Relaxed structures: Fm-3m KCl(100) on Ia-3d Y3Al5O12(100)

8 cells of KCl(100) on 1 of Y3Al5O12(100), with [010] along [001]; the film is strained by −4.0% and −4.0% in the plane and +0.8% along its normal. The learned potential PET-MAD placed the film on the substrate, for up to three pairs of terminations. DFT then relaxed up to 6 Å on each side of the interface, with the rest of the substrate held and the rest of the film rigid, and the same atoms of each slab alone.

The interface (70 Al, 48 Cl, 48 K, 168 O and 42 Y atoms), relaxed in r2SCAN+rVV10:
376
Lattice="11.9803 0 0 0 11.9803 0 0 0 53.76" pbc="T T F"
O 3.439 8.163 7.239
Y 3.051 6.218 7.52
O 6.467 0.231 7.78
O 0.71 5.678 7.827
O 5.258 6.114 7.886
Al 8.243 7.058 7.895
O 7.055 8.278 8.159
O 9.736 7.795 8.335
O 8.181 5.45 8.438
O 1.259 9.338 8.421
O 10.672 3.393 8.485
O 4.756 2.677 8.581
O 2.216 1.452 8.733
Al 3.095 9.035 8.719
Al 6.03 1.472 8.849
O 3.797 10.694 8.832
Y 6.052 10.543 8.917
Al 11.917 4.566 8.961
Al 5.759 7.373 8.996
Y 0.175 7.465 8.982
Y 5.931 4.468 9.1
Y 0.064 1.6 9.171
Al 9.174 2.773 9.242
Al 3.051 2.941 9.245
O 7.38 2.679 9.266
O 9.759 1.133 9.407
O 3.469 4.728 9.36
Al 9.351 9.175 9.41
O 8.444 10.629 9.444
O 2.385 7.197 9.458
O 1.111 3.478 9.728
O 4.723 8.543 9.733
Al 0.687 10.15 9.804
O 11.034 9.409 9.934
O 11.26 5.708 10.198
Y 3.119 0.079 10.308
O 5.476 0.472 10.262
O 6.52 6.376 10.302
O 0.582 11.776 10.277
Al 2.938 5.939 10.537
Al 9.02 11.941 10.457
Y 8.964 5.95 10.554
O 2.216 9.74 10.82
O 3.353 2.392 10.937
O 9.313 3.623 10.859
O 8.681 8.306 10.86
O 5.647 4.16 11.434
O 6.375 10.197 11.428
O 11.594 1.82 11.483
O 0.379 7.727 11.517
O 7.821 0.639 11.638
O 1.749 5.366 11.713
O 4.16 6.527 11.682
O 10.181 11.38 11.708
Y 4.468 9.026 11.944
Al 5.993 0 11.993
Al 5.955 6.003 12.038
Al 11.968 5.985 12.044
Al 7.481 8.982 12.044
Al 0 0.039 12.085
Y 1.491 2.988 12.088
Al 4.508 2.977 12.097
Y 7.472 2.958 12.106
Al 10.475 3.022 12.079
Y 10.499 8.947 12.186
Al 1.444 8.953 12.173
O 7.78 5.383 12.413
O 10.187 6.591 12.433
O 4.196 11.361 12.378
O 1.763 0.623 12.457
O 5.641 1.784 12.717
O 11.581 4.232 12.678
O 6.319 7.794 12.657
O 0.322 10.181 12.736
O 9.354 2.389 13.271
O 3.363 3.601 13.271
O 2.627 8.379 13.271
O 8.617 9.591 13.271
Al 2.995 0 13.555
Y 8.985 0 13.555
Y 2.995 5.99 13.555
Al 8.985 5.99 13.555
O 11.374 0.368 13.84
O 5.384 5.622 13.84
O 0.606 6.359 13.84
O 6.596 11.612 13.84
O 1.213 2.627 14.447
O 7.203 3.363 14.447
O 10.768 8.617 14.447
O 4.777 9.354 14.447
O 3.601 1.213 14.685
O 9.591 4.777 14.685
O 8.379 7.203 14.685
O 2.389 10.768 14.685
Al 0 1.498 15.053
Y 5.99 1.498 15.053
Al 2.995 2.995 15.053
Al 8.985 2.995 15.053
Y 0 4.493 15.053
Al 5.99 4.493 15.053
Al 0 7.488 15.053
Y 5.99 7.488 15.053
Al 2.995 8.985 15.053
Al 8.985 8.985 15.053
Y 0 10.483 15.053
Al 5.99 10.483 15.053
O 8.379 1.213 15.421
O 2.389 4.777 15.421
O 3.601 7.203 15.421
O 9.591 10.768 15.421
O 10.768 2.627 15.659
O 4.777 3.363 15.659
O 1.213 8.617 15.659
O 7.203 9.354 15.659
O 0.606 0.368 16.266
O 6.596 5.622 16.266
O 11.374 6.359 16.266
O 5.384 11.612 16.266
Y 2.995 0 16.551
Al 8.985 0 16.551
Al 2.995 5.99 16.551
Y 8.985 5.99 16.551
O 2.627 2.389 16.835
O 8.617 3.601 16.835
O 9.354 8.379 16.835
O 3.363 9.591 16.835
O 6.359 1.782 17.442
O 0.368 4.208 17.442
O 5.622 7.772 17.442
O 11.612 10.198 17.442
O 10.198 0.606 17.68
O 4.208 5.384 17.68
O 1.782 6.596 17.68
O 7.772 11.374 17.68
Al 0 0 18.048
Al 5.99 0 18.048
Al 1.498 2.995 18.048
Y 4.493 2.995 18.048
Al 7.488 2.995 18.048
Y 10.483 2.995 18.048
Al 0 5.99 18.048
Al 5.99 5.99 18.048
Y 1.498 8.985 18.048
Al 4.493 8.985 18.048
Y 7.488 8.985 18.048
Al 10.483 8.985 18.048
O 4.208 0.606 18.416
O 10.198 5.384 18.416
O 7.772 6.596 18.416
O 1.782 11.374 18.416
O 0.368 1.782 18.654
O 6.359 4.208 18.654
O 11.612 7.772 18.654
O 5.622 10.198 18.654
O 8.617 2.389 19.261
O 2.627 3.601 19.261
O 3.363 8.379 19.261
O 9.354 9.591 19.261
Al 2.995 0 19.546
Y 8.985 0 19.546
Y 2.995 5.99 19.546
Al 8.985 5.99 19.546
O 6.596 0.368 19.83
O 0.606 5.622 19.83
O 5.384 6.359 19.83
O 11.374 11.612 19.83
O 4.777 2.627 20.437
O 10.768 3.363 20.437
O 7.203 8.617 20.437
O 1.213 9.354 20.437
O 2.389 1.213 20.675
O 8.379 4.777 20.675
O 9.591 7.203 20.675
O 3.601 10.768 20.675
Y 0 1.498 21.043
Al 5.99 1.498 21.043
Al 2.995 2.995 21.043
Al 8.985 2.995 21.043
Al 0 4.493 21.043
Y 5.99 4.493 21.043
Y 0 7.488 21.043
Al 5.99 7.488 21.043
Al 2.995 8.985 21.043
Al 8.985 8.985 21.043
Al 0 10.483 21.043
Y 5.99 10.483 21.043
O 9.591 1.213 21.412
O 3.601 4.777 21.412
O 2.389 7.203 21.412
O 8.379 10.768 21.412
O 7.203 2.627 21.649
O 1.213 3.363 21.649
O 4.777 8.617 21.649
O 10.768 9.354 21.649
O 5.384 0.368 22.256
O 11.374 5.622 22.256
O 6.596 6.359 22.256
O 0.606 11.612 22.256
Y 2.995 0 22.541
Al 8.985 0 22.541
Al 2.995 5.99 22.541
Y 8.985 5.99 22.541
O 3.363 2.389 22.826
O 9.354 3.601 22.826
O 8.617 8.379 22.826
O 2.627 9.591 22.826
O 11.639 1.77 23.443
O 5.641 4.203 23.374
O 0.345 7.77 23.402
O 6.359 10.191 23.415
O 7.773 0.599 23.666
O 1.776 5.387 23.688
O 4.207 6.599 23.675
O 10.206 11.389 23.69
Y 1.509 3.031 24.013
Al 4.505 3.021 23.982
Y 7.483 2.991 23.988
Al 10.5 2.985 23.994
Al 0.022 6.004 24.048
Al 5.964 5.988 24.024
Al 1.492 8.954 23.994
Y 4.495 8.974 24.012
Al 0.028 11.959 24.029
Al 5.983 11.965 24.02
Al 7.504 9.005 24.056
Y 10.468 8.955 24.081
O 1.786 0.544 24.446
O 7.774 5.367 24.379
O 10.201 6.577 24.424
O 4.203 11.401 24.424
O 5.617 1.799 24.6
O 6.358 7.794 24.643
O 0.375 10.167 24.638
O 11.584 4.208 24.655
O 9.367 2.302 25.162
O 3.38 3.657 25.157
O 2.621 8.326 25.175
O 8.643 9.637 25.261
Al 8.966 5.96 25.54
Y 8.982 11.922 25.56
Al 3.007 11.961 25.65
O 5.401 5.604 25.774
Y 3.002 5.978 25.787
O 0.591 6.404 25.837
O 6.608 11.636 25.772
O 11.367 0.261 25.902
O 1.222 2.534 26.32
O 7.211 3.361 26.368
O 10.814 8.72 26.516
O 4.751 9.527 26.469
O 8.424 7.222 26.592
O 3.615 1.27 26.692
O 9.465 4.731 26.726
O 2.38 10.663 26.67
Al 3.06 3.04 26.828
Al 9.034 2.952 26.812
Al 3 8.91 26.848
Y 5.859 1.572 26.872
Al 11.913 1.564 26.91
Y 6.022 7.493 26.938
Y 0.208 10.397 26.933
Al 6.033 4.53 27.021
Y 11.948 4.532 26.972
Al 6.088 10.499 27.039
Al 11.971 7.473 27.151
Al 8.955 8.971 27.219
O 2.213 4.535 27.439
O 3.795 7.349 27.358
O 8.283 1.438 27.527
O 10.724 2.647 27.5
O 4.771 3.411 27.516
O 7.155 9.257 27.581
O 9.221 10.877 27.633
O 1.292 8.579 27.663
O 6.717 5.647 28.181
O 11.318 6.251 28.215
O 6.302 11.754 28.321
Al 8.087 11.952 28.434
Y 9.002 6.203 28.55
Cl 0.833 0.536 28.747
O 9.341 8.212 28.813
K 4.621 6.125 29.905
K 1.66 3.855 30.131
K 1.954 9.29 30.26
K 4.884 0.167 30.548
Cl 10.414 4.045 30.493
Cl 8.152 0.414 30.642
Cl 4.904 9.197 30.585
K 7.974 9.303 30.615
K 7.401 3.491 30.742
Cl 4.467 3.082 30.869
K 11.033 7.158 30.872
Cl 11.178 10.172 31.005
K 11.007 1.131 31.053
Cl 7.849 6.378 31.094
Cl 1.928 6.535 31.122
Cl 1.596 3.353 33.616
K 4.797 9.275 33.741
Cl 4.753 0.342 33.756
K 4.617 3.389 33.893
Cl 7.657 3.393 33.859
K 10.636 3.692 33.868
Cl 1.823 9.457 33.924
Cl 7.81 9.459 33.877
K 7.737 0.427 34.018
Cl 10.735 0.673 34.026
K 1.806 6.414 34.039
Cl 10.767 6.632 34.004
K 10.814 9.616 33.98
K 1.772 0.42 34.071
Cl 4.786 6.332 34.057
K 7.748 6.446 34.052
Cl 1.748 0.466 37.097
K 4.743 0.466 37.097
Cl 7.738 0.466 37.097
K 10.733 0.466 37.097
K 1.748 3.461 37.097
Cl 4.743 3.461 37.097
K 7.738 3.461 37.097
Cl 10.733 3.461 37.097
Cl 1.748 6.456 37.097
K 4.743 6.456 37.097
Cl 7.738 6.456 37.097
K 10.733 6.456 37.097
K 1.748 9.451 37.097
Cl 4.743 9.451 37.097
K 7.738 9.451 37.097
Cl 10.733 9.451 37.097
K 1.748 0.466 40.243
Cl 4.743 0.466 40.243
K 7.738 0.466 40.243
Cl 10.733 0.466 40.243
Cl 1.748 3.461 40.243
K 4.743 3.461 40.243
Cl 7.738 3.461 40.243
K 10.733 3.461 40.243
K 1.748 6.456 40.243
Cl 4.743 6.456 40.243
K 7.738 6.456 40.243
Cl 10.733 6.456 40.243
Cl 1.748 9.451 40.243
K 4.743 9.451 40.243
Cl 7.738 9.451 40.243
K 10.733 9.451 40.243
Cl 1.756 0.472 43.391
K 4.753 0.472 43.39
Cl 7.746 0.472 43.391
K 10.743 0.472 43.39
K 1.758 3.467 43.39
Cl 4.751 3.467 43.391
K 7.748 3.467 43.39
Cl 10.741 3.467 43.391
Cl 1.756 6.462 43.391
K 4.753 6.462 43.39
Cl 7.746 6.462 43.391
K 10.743 6.462 43.39
K 1.758 9.457 43.39
Cl 4.751 9.457 43.391
K 7.748 9.457 43.39
Cl 10.741 9.457 43.391
K 1.752 0.47 46.513
Cl 4.747 0.47 46.538
K 7.742 0.47 46.513
Cl 10.737 0.47 46.538
Cl 1.752 3.466 46.538
K 4.747 3.465 46.513
Cl 7.742 3.466 46.538
K 10.737 3.465 46.513
K 1.752 6.46 46.513
Cl 4.747 6.461 46.538
K 7.742 6.46 46.513
Cl 10.737 6.461 46.538
Cl 1.752 9.456 46.538
K 4.747 9.455 46.513
Cl 7.742 9.456 46.538
K 10.737 9.455 46.513

The strained slab of Fm-3m KCl(100) alone (48 Cl and 48 K atoms), relaxed in r2SCAN+rVV10:
96
Lattice="11.9803 0 0 0 11.9803 0 0 0 28.8" pbc="T T F"
Cl 7.749 0.464 6.537
Cl 4.755 3.46 6.533
Cl 10.748 3.456 6.537
Cl 1.762 6.455 6.536
Cl 7.753 6.454 6.536
Cl 4.758 9.45 6.535
Cl 10.748 9.446 6.535
Cl 1.762 0.464 6.552
K 4.756 0.464 6.563
K 10.746 0.458 6.579
K 1.762 3.46 6.564
K 7.751 3.458 6.56
K 4.759 6.455 6.562
K 10.747 6.451 6.557
K 1.764 9.45 6.561
K 7.753 9.447 6.567
K 1.761 0.461 9.691
Cl 4.755 0.46 9.685
K 7.748 0.459 9.678
Cl 10.743 0.457 9.687
Cl 1.761 3.456 9.685
K 4.756 3.456 9.677
Cl 7.749 3.455 9.682
K 10.747 3.451 9.681
K 7.753 6.449 9.679
Cl 10.746 6.447 9.681
K 1.762 6.451 9.678
Cl 4.756 6.451 9.68
Cl 1.762 9.443 9.683
K 4.757 9.444 9.684
Cl 7.752 9.443 9.683
K 10.75 9.44 9.681
Cl 1.757 0.455 12.827
K 4.752 0.455 12.827
Cl 7.747 0.455 12.827
K 10.742 0.455 12.827
K 1.757 3.45 12.827
Cl 4.752 3.45 12.827
K 7.747 3.45 12.827
Cl 10.742 3.45 12.827
Cl 1.757 6.445 12.827
K 4.752 6.445 12.827
Cl 7.747 6.445 12.827
K 10.742 6.445 12.827
K 1.757 9.44 12.827
Cl 4.752 9.44 12.827
K 7.747 9.44 12.827
Cl 10.742 9.44 12.827
K 1.757 0.455 15.973
Cl 4.752 0.455 15.973
K 7.747 0.455 15.973
Cl 10.742 0.455 15.973
Cl 1.757 3.45 15.973
K 4.752 3.45 15.973
Cl 7.747 3.45 15.973
K 10.742 3.45 15.973
K 1.757 6.445 15.973
Cl 4.752 6.445 15.973
K 7.747 6.445 15.973
Cl 10.742 6.445 15.973
Cl 1.757 9.44 15.973
K 4.752 9.44 15.973
Cl 7.747 9.44 15.973
K 10.742 9.44 15.973
Cl 1.765 0.461 19.12
K 4.761 0.461 19.12
Cl 7.755 0.461 19.12
K 10.751 0.461 19.12
K 1.766 3.456 19.12
Cl 4.76 3.456 19.12
K 7.756 3.456 19.12
Cl 10.75 3.456 19.12
Cl 1.765 6.451 19.12
K 4.761 6.451 19.12
Cl 7.755 6.451 19.12
K 10.751 6.451 19.12
K 1.766 9.446 19.12
Cl 4.76 9.446 19.12
K 7.756 9.446 19.12
Cl 10.75 9.446 19.12
K 1.76 0.459 22.243
K 7.75 0.459 22.243
K 4.755 3.454 22.243
K 10.745 3.454 22.243
K 1.76 6.449 22.243
K 7.75 6.449 22.243
K 4.755 9.444 22.243
K 10.745 9.444 22.243
Cl 4.755 0.46 22.267
Cl 10.746 0.46 22.267
Cl 1.76 3.455 22.267
Cl 7.75 3.455 22.267
Cl 4.755 6.45 22.267
Cl 10.746 6.45 22.267
Cl 1.76 9.445 22.267
Cl 7.75 9.445 22.267
